Relaxed crystal structures

GdAg4In (F-43m), relaxed in r2SCAN:
{"group": "F-43m", "cell": {"a": 7.854}, "sites": [["Gd", "4a", 0, 0, 0], ["In", "4c", 0.25, 0.25, 0.25], ["Ag", "16e", 0.625, 0.625, 0.625]]}

GdAu4In (F-43m), relaxed in r2SCAN:
{"group": "F-43m", "cell": {"a": 7.877}, "sites": [["Gd", "4a", 0, 0, 0], ["In", "4c", 0.25, 0.25, 0.25], ["Au", "16e", 0.6249, 0.6249, 0.6249]]}

GdAg3In2 (R3m), relaxed in r2SCAN:
{"group": "R3m", "cell": {"a": 5.761, "c": 13.576}, "sites": [["Gd", "3a", 0, 0, 0], ["In", "3a", 0, 0, 0.2484], ["In", "3a", 0, 0, 0.6237], ["Ag", "9b", 0.5001, 0.4999, 0.1235]]}

Gd4Ag15In5 (R3m), relaxed in r2SCAN:
{"group": "R3m", "cell": {"a": 11.178, "c": 13.638}, "sites": [["Gd", "3a", 0, 0, 0], ["Gd", "9b", 0.4959, 0.5041, -0.0038], ["In", "3a", 0, 0, 0.2468], ["In", "9b", 0.5032, 0.4968, 0.2459], ["In", "3a", 0, 0, 0.6235], ["Ag", "9b", 0.501, 0.499, 0.6217], ["Ag", "9b", 0.2495, 0.7505, 0.1231], ["Ag", "9b", 0.7503, 0.2497, 0.1237], ["Ag", "18c", 0.2507, 0.0004, 0.1207]]}

GdAg4In (P63mc), relaxed in r2SCAN:
{"group": "P6_3mc", "cell": {"a": 5.547, "c": 9.105}, "sites": [["Gd", "2b", "1/3", "2/3", 0.0625], ["In", "2b", "1/3", "2/3", 0.4312], ["Ag", "2a", 0, 0, -0.0053], ["Ag", "6c", 0.8308, 0.1692, 0.2453]]}

GdCu5In (Pnma), relaxed in r2SCAN:
{"group": "Pnma", "cell": {"a": 8.233, "b": 4.976, "c": 10.487}, "sites": [["Gd", "4c", 0.253, 0.25, 0.5615], ["Cu", "8d", 0.0685, 0.5005, 0.3126], ["In", "4c", 0.1383, 0.25, 0.8624], ["Cu", "4c", 0.3166, 0.25, 0.2423], ["Cu", "4c", 0.0562, 0.25, 0.1059], ["Cu", "4c", 0.4166, 0.25, 0.0161]]}

Gd4Ag15In5 (R3m), relaxed in r2SCAN:
{"group": "R3m", "cell": {"a": 5.597, "c": 54.427}, "sites": [["Gd", "3a", 0, 0, 0], ["Gd", "3a", 0, 0, 0.2508], ["Gd", "3a", 0, 0, 0.5004], ["Gd", "3a", 0, 0, 0.7487], ["In", "3a", 0, 0, 0.0625], ["In", "3a", 0, 0, 0.3126], ["In", "3a", 0, 0, 0.5628], ["In", "3a", 0, 0, 0.8111], ["In", "3a", 0, 0, 0.156], ["Ag", "3a", 0, 0, 0.4055], ["Ag", "3a", 0, 0, 0.656], ["Ag", "3a", 0, 0, 0.9065], ["Ag", "9b", 0.4997, 0.5003, 0.0307], ["Ag", "9b", 0.5001, 0.4999, 0.2813], ["Ag", "9b", 0.4995, 0.5005, 0.5318], ["Ag", "9b", 0.5005, 0.4995, 0.7803]]}

Gd4Ag15ZnIn4 (R3m), relaxed in r2SCAN:
{"group": "R3m", "cell": {"a": 11.12, "c": 13.471}, "sites": [["Gd", "3a", 0, 0, 0], ["Gd", "9b", 0.4969, 0.5031, 0.0027], ["In", "3a", 0, 0, 0.252], ["In", "9b", 0.4999, 0.5001, 0.2528], ["Zn", "3a", 0, 0, 0.6273], ["Ag", "9b", 0.4999, 0.5001, 0.6268], ["Ag", "9b", 0.2502, 0.7498, 0.1338], ["Ag", "9b", 0.7499, 0.2501, 0.1202], ["Ag", "18c", 0.2504, 0.0002, 0.1268]]}

GdAg4Zn (F-43m), relaxed in r2SCAN:
{"group": "F-43m", "cell": {"a": 7.765}, "sites": [["Gd", "4a", 0, 0, 0], ["Zn", "4c", 0.25, 0.25, 0.25], ["Ag", "16e", 0.6244, 0.6244, 0.6244]]}

Gd4Ag15In5 (Cm), relaxed in r2SCAN:
{"group": "Cm", "cell": {"a": 9.681, "b": 5.566, "c": 18.507, "beta": 99.2}, "sites": [["Gd", "2a", 0, 0, 0], ["Gd", "2a", 0.2488, 0, 0.7557], ["Gd", "2a", 0.5081, 0, 0.5096], ["Gd", "2a", 0.7699, 0, 0.2649], ["In", "2a", 0.0777, 0, 0.1965], ["In", "2a", 0.3092, 0, 0.9418], ["In", "2a", 0.5638, 0, 0.6946], ["In", "2a", 0.8229, 0, 0.4487], ["In", "2a", 0.5434, 0, 0.1038], ["Ag", "2a", 0.1632, 0, 0.4774], ["Ag", "2a", 0.4174, 0, 0.2292], ["Ag", "2a", 0.663, 0, 0.975], ["Ag", "2a", 0.9089, 0, 0.7253], ["Ag", "2a", 0.7777, 0, 0.8469], ["Ag", "2a", 0.0357, 0, 0.6014], ["Ag", "2a", 0.2971, 0, 0.3563], ["Ag", "4b", 0.2913, 0.2488, 0.1018], ["Ag", "4b", 0.5288, 0.248, 0.8496], ["Ag", "4b", 0.7857, 0.25, 0.6015], ["Ag", "4b", 0.0457, 0.2506, 0.3532]]}

Gd4Ag15In5 (P3m1), relaxed in r2SCAN:
{"group": "P3m1", "cell": {"a": 5.571, "c": 18.343}, "sites": [["Gd", "1a", 0, 0, 0.904], ["Gd", "1c", "2/3", "1/3", 0.1597], ["Gd", "1a", 0, 0, 0.411], ["Gd", "1b", "1/3", "2/3", 0.6576], ["In", "1a", 0, 0, 0.0889], ["In", "1c", "2/3", "1/3", 0.3444], ["In", "1a", 0, 0, 0.5961], ["In", "1b", "1/3", "2/3", 0.8427], ["In", "1b", "1/3", "2/3", 0.1263], ["Ag", "1b", "1/3", "2/3", 0.378], ["Ag", "1c", "2/3", "1/3", 0.6256], ["Ag", "1c", "2/3", "1/3", 0.8741], ["Ag", "3d", 0.5003, 0.4997, 0.9987], ["Ag", "3d", 0.5, 0.5, 0.5018], ["Ag", "3d", 0.1634, 0.8366, 0.2542], ["Ag", "3d", 0.8355, 0.1645, 0.7498]]}
